Relaxed structures: P-3m1 PtTe2(0001) on Fm-3m TiN(100)

3 cells of PtTe2(0001) on 5 of TiN(100), with [11-20] along [001]; the film is strained by +4.7% and +0.8% in the plane and −3.8% along its normal. The learned potential PET-MAD placed the film on the substrate, for up to three pairs of terminations. DFT then relaxed up to 6 Å on each side of the interface, with the rest of the substrate held and the rest of the film rigid, and the same atoms of each slab alone.

The interface (30 N, 9 Pt, 18 Te and 30 Ti atoms), relaxed in r2SCAN+rVV10:
87
Lattice="2.9929 2.9929 0 -8.9787 5.9858 0 0 0 40.32" pbc="T T F"
N -2.991 2.993 6.922
N 0.001 2.993 6.922
N -8.977 5.985 6.922
N -5.984 5.985 6.922
N -2.992 5.985 6.922
Ti -1.496 1.494 7.104
Ti -4.489 4.487 7.104
Ti -1.496 4.487 7.104
Ti -7.482 7.48 7.104
Ti -4.489 7.48 7.104
N -1.497 1.495 9.085
Ti -2.995 2.991 9.105
Ti -0.002 2.991 9.105
Ti 2.991 2.991 9.105
N -4.49 4.488 9.085
N -1.497 4.488 9.085
Ti -5.988 5.984 9.105
Ti -2.995 5.984 9.105
N -7.482 7.48 9.085
N -4.49 7.48 9.085
Ti -1.499 1.496 11.185
Ti 1.494 1.496 11.185
N -2.993 2.992 11.215
N 0 2.992 11.215
N 2.992 2.992 11.215
Ti -4.492 4.489 11.185
Ti -1.499 4.489 11.185
N -5.986 5.984 11.215
N -2.993 5.984 11.215
Ti -4.492 7.482 11.185
N -1.496 1.494 13.296
N 1.495 1.495 13.304
Ti -2.991 2.989 13.328
Ti 0.001 2.99 13.34
Ti 2.992 2.991 13.343
N -4.491 4.489 13.282
N -1.497 4.488 13.28
Ti -5.989 5.987 13.34
Ti -2.997 5.988 13.327
N -4.492 7.483 13.298
Ti -1.481 1.478 15.422
Ti 1.494 1.496 15.443
N -2.99 2.987 15.429
Ti -4.496 4.494 15.388
Ti -1.488 4.478 15.382
N -2.997 5.987 15.43
Ti -4.507 7.498 15.427
N 0.004 2.986 15.464
N -5.992 5.989 15.463
N -5.986 8.976 15.468
Ti -2.994 2.99 17.412
Ti -2.986 5.976 17.419
N -1.509 1.505 17.546
Ti -0.023 3.012 17.508
Ti 2.986 2.995 17.538
N -4.464 4.461 17.479
N -1.521 4.509 17.472
Ti -5.967 5.965 17.503
N -4.478 7.469 17.547
N -7.481 7.478 17.569
Te -0.92 3.914 20.415
Te -5.146 5.139 20.378
Te -0.047 0.044 20.5
Pt -2.75 5.741 21.625
Pt -1.699 1.699 21.82
Pt -6.726 6.721 21.82
Te -3.421 3.42 22.981
Te -4.382 7.367 23.091
Te 0.589 2.4 23.166
Te -0.099 0.097 25.511
Te -1.096 4.087 25.511
Te -5.087 5.085 25.511
Pt -1.77 1.767 26.818
Pt -2.768 5.758 26.818
Pt -6.758 6.755 26.818
Te 0.55 2.44 28.125
Te -3.441 3.437 28.125
Te -4.439 7.428 28.125
Te -0.178 0.167 30.693
Te -1.176 4.157 30.693
Te -5.167 5.155 30.693
Pt -1.854 1.842 32.002
Pt -2.852 5.832 32.002
Pt -6.842 6.83 32.002
Te 0.455 2.524 33.323
Te -3.535 3.522 33.323
Te -4.533 7.513 33.323

The strained slab of P-3m1 PtTe2(0001) alone (9 Pt and 18 Te atoms), relaxed in r2SCAN+rVV10:
27
Lattice="2.9929 2.9929 0 -8.9787 5.9858 0 0 0 26.88" pbc="T T F"
Te -0.047 0.038 6.991
Te -1.045 4.029 6.991
Te -5.035 5.026 6.991
Pt -1.724 1.716 8.319
Pt -2.722 5.707 8.319
Pt -6.713 6.704 8.319
Te 0.587 2.393 9.618
Te -3.403 3.391 9.618
Te -4.401 7.381 9.617
Te -0.114 0.116 12.136
Te -1.112 4.106 12.136
Te -5.102 5.104 12.136
Pt -1.786 1.786 13.443
Pt -2.783 5.776 13.443
Pt -6.774 6.774 13.443
Te 0.534 2.458 14.75
Te -3.457 3.456 14.75
Te -4.454 7.447 14.75
Te -0.194 0.185 17.318
Te -1.191 4.176 17.318
Te -5.182 5.174 17.318
Pt -1.87 1.861 18.627
Pt -2.867 5.851 18.627
Pt -6.858 6.849 18.627
Te 0.44 2.543 19.948
Te -3.551 3.541 19.948
Te -4.548 7.532 19.948
